Relaxed surfaces of GaV3Fe4 (Im-3m)

Miller indices refer to the conventional cell with roughly a = 5.8 Å. A slab's termination, or an adsorbate's site, needn't be the most stable one. Unless it was free, the lattice is the bulk crystal's, which may come from another functional.

A (110) slab (12 Fe, 3 Ga and 9 V atoms, net moment 13.1 μB), relaxed in r2SCAN with the first 8 atoms held:
24
Lattice="5.0897 0 0 -1.6966 4.7986 0 0 0 24.9492" pbc="T T F"
Fe 0.848 1.2 11.436
V 3.393 1.2 11.436
V 0 3.599 11.436
Fe 2.545 3.599 11.436
Ga 0 0 13.514
Fe 2.545 0 13.514
Fe -0.848 2.399 13.514
V 1.697 2.399 13.514
Fe 0.807 1.141 7.302
V 3.356 1.226 7.323
V 0.037 3.573 7.323
Fe 2.586 3.657 7.302
V 0 0 9.344
Fe 2.545 0 9.353
Fe -0.848 2.399 9.353
Ga 1.697 2.399 9.371
Fe 0.84 1.187 15.613
V 3.373 1.214 15.596
V 0.02 3.585 15.596
Fe 2.554 3.611 15.613
V 0 0 17.632
Fe 2.545 0 17.56
Fe -0.848 2.399 17.56
Ga 1.697 2.399 17.829

A (211) slab (20 Fe, 5 Ga and 15 V atoms, net moment 21 μB), relaxed in r2SCAN with the first 16 atoms held:
40
Lattice="5.0897 0 0 0 8.3114 0 0 0 25.3568" pbc="T T F"
V 0 0 10.879
Fe 2.545 0 10.879
Ga 0 4.156 10.879
Fe 2.545 4.156 10.879
Fe 0.848 2.078 12.079
V 3.393 2.078 12.079
Fe 0.848 6.234 12.079
V 3.393 6.234 12.079
Ga 1.697 0 13.278
Fe 4.241 0 13.278
V 1.697 4.156 13.278
Fe 4.241 4.156 13.278
V 0 2.078 14.478
Fe 2.545 2.078 14.478
V 0 6.234 14.478
Fe 2.545 6.234 14.478
V 4.997 2.023 7.364
V 4.997 6.289 7.364
Fe 2.408 2.122 7.476
Fe 2.408 6.189 7.476
Ga 3.393 0 8.363
Fe 0.854 4.156 8.386
Fe 0.883 0 8.464
V 3.372 4.156 8.504
Fe 4.26 2.047 9.667
V 1.696 2.081 9.704
V 1.696 6.23 9.704
Fe 4.26 6.265 9.667
Fe 0.869 0 15.589
V 3.394 0 15.635
Fe 0.789 4.156 15.696
Ga 3.351 4.156 15.655
V 1.727 2.067 16.914
Fe 4.223 2.052 16.908
V 1.727 6.244 16.914
Fe 4.223 6.259 16.908
Fe 2.802 0 17.864
Ga 0.21 0 18.02
Fe 2.484 4.156 18.042
V 5.025 4.156 17.962

A (321) slab (28 Fe, 7 Ga and 21 V atoms, net moment 28.8 μB), relaxed in r2SCAN with the first 20 atoms held:
56
Lattice="5.0897 0 0 -1.6966 12.6958 0 0 0 25.5549" pbc="T T F"
Ga 0 2.721 11.207
Fe 2.545 2.721 11.207
Fe -0.848 9.068 11.207
V 1.697 9.068 11.207
Fe 0.848 0.453 11.992
V 3.393 0.453 11.992
V 0 6.801 11.992
Fe 2.545 6.801 11.992
Fe 0.848 4.534 12.777
V 3.393 4.534 12.777
Ga 0 10.882 12.777
Fe 2.545 10.882 12.777
V 1.697 2.267 13.563
Fe 4.241 2.267 13.563
Fe 0.848 8.615 13.563
V 3.393 8.615 13.563
V 0 0 14.348
Fe 2.545 0 14.348
Fe -0.848 6.348 14.348
Ga 1.697 6.348 14.348
V 4.905 1.25 7.384
Fe 2.347 1.287 7.484
Ga 1.596 11.682 7.885
V -0.089 5.479 8.163
Fe -0.949 11.815 8.194
Fe 2.417 5.391 8.276
Fe 0.841 3.199 8.757
V 3.334 3.165 8.869
V -0.003 9.523 8.866
Fe 2.523 9.611 8.963
Ga 3.448 7.333 9.512
Fe 4.197 0.874 9.628
Fe 0.937 7.248 9.606
V 1.643 0.905 9.666
V 1.686 4.975 10.449
Fe 4.249 5.019 10.405
Fe 0.806 11.315 10.405
V 3.365 11.332 10.438
Fe 2.581 4.094 15.139
Fe -0.826 10.431 15.051
V 1.703 10.43 15.093
V 0.044 4.095 15.155
Fe 0.852 1.795 15.92
Ga 3.409 1.786 15.883
V 0.028 8.166 15.965
Fe 2.518 8.188 15.991
V 3.372 5.91 16.644
Fe 0.823 5.837 16.712
V 0.05 12.205 16.727
Fe 2.548 12.188 16.732
Fe 1.124 10.006 17.297
V 1.829 3.545 17.441
Fe 4.356 3.644 17.417
Ga 3.627 9.982 17.455
Fe 2.56 1.302 18.25
V -0.009 1.359 18.154

A (111) slab (28 Fe, 7 Ga and 21 V atoms, net moment 29.9 μB), relaxed in r2SCAN with the first 20 atoms held:
56
Lattice="8.3114 0 0 4.1557 7.1979 0 0 0 26.4359" pbc="T T F"
V 2.078 1.2 11.521
V 6.234 1.2 11.521
V 4.156 4.799 11.521
Ga 8.311 4.799 11.521
Fe 4.156 2.399 12.37
Fe 8.311 2.399 12.37
Fe 6.234 5.998 12.37
Fe 10.389 5.998 12.37
Ga 0 0 13.218
V 4.156 0 13.218
V 2.078 3.599 13.218
V 6.234 3.599 13.218
Fe 2.078 1.2 14.066
Fe 6.234 1.2 14.066
Fe 4.156 4.799 14.066
Fe 8.311 4.799 14.066
Ga 4.156 2.399 14.914
V 8.311 2.399 14.914
V 6.234 5.998 14.914
V 10.389 5.998 14.914
Fe 8.352 2.323 7.57
Fe 10.476 6.001 7.57
Ga 4.357 7.081 8.038
V 4.161 0.136 8.179
V 2.211 3.522 8.172
V 6.118 3.526 8.179
Fe 8.394 4.751 8.815
Fe 6.303 1.16 8.936
Fe 2.011 1.205 9.06
Fe 4.117 4.854 9.06
Ga 4.16 2.397 9.762
V 6.223 6.004 9.769
V 8.317 2.42 9.859
V 10.374 5.983 9.859
Fe 4.15 0.008 10.607
Fe 2.084 3.595 10.631
Fe 6.224 3.6 10.607
Fe 0 0 10.678
Fe 8.306 0.003 15.715
Fe 4.157 0.005 15.765
Fe 2.081 3.597 15.811
Fe 6.23 3.595 15.765
V 6.208 1.214 16.554
Ga 8.309 4.8 16.567
V 2.078 1.185 16.657
V 4.169 4.806 16.657
Fe 6.242 5.993 17.399
Fe 4.192 2.378 17.474
Fe 8.272 2.392 17.513
Fe 10.376 6.036 17.513
V 6.297 3.642 18.23
V 10.316 3.641 18.243
V 8.306 7.122 18.23
Ga 4.272 7.131 18.269
Fe 6.316 1.152 18.838
Fe 8.28 4.817 19.188
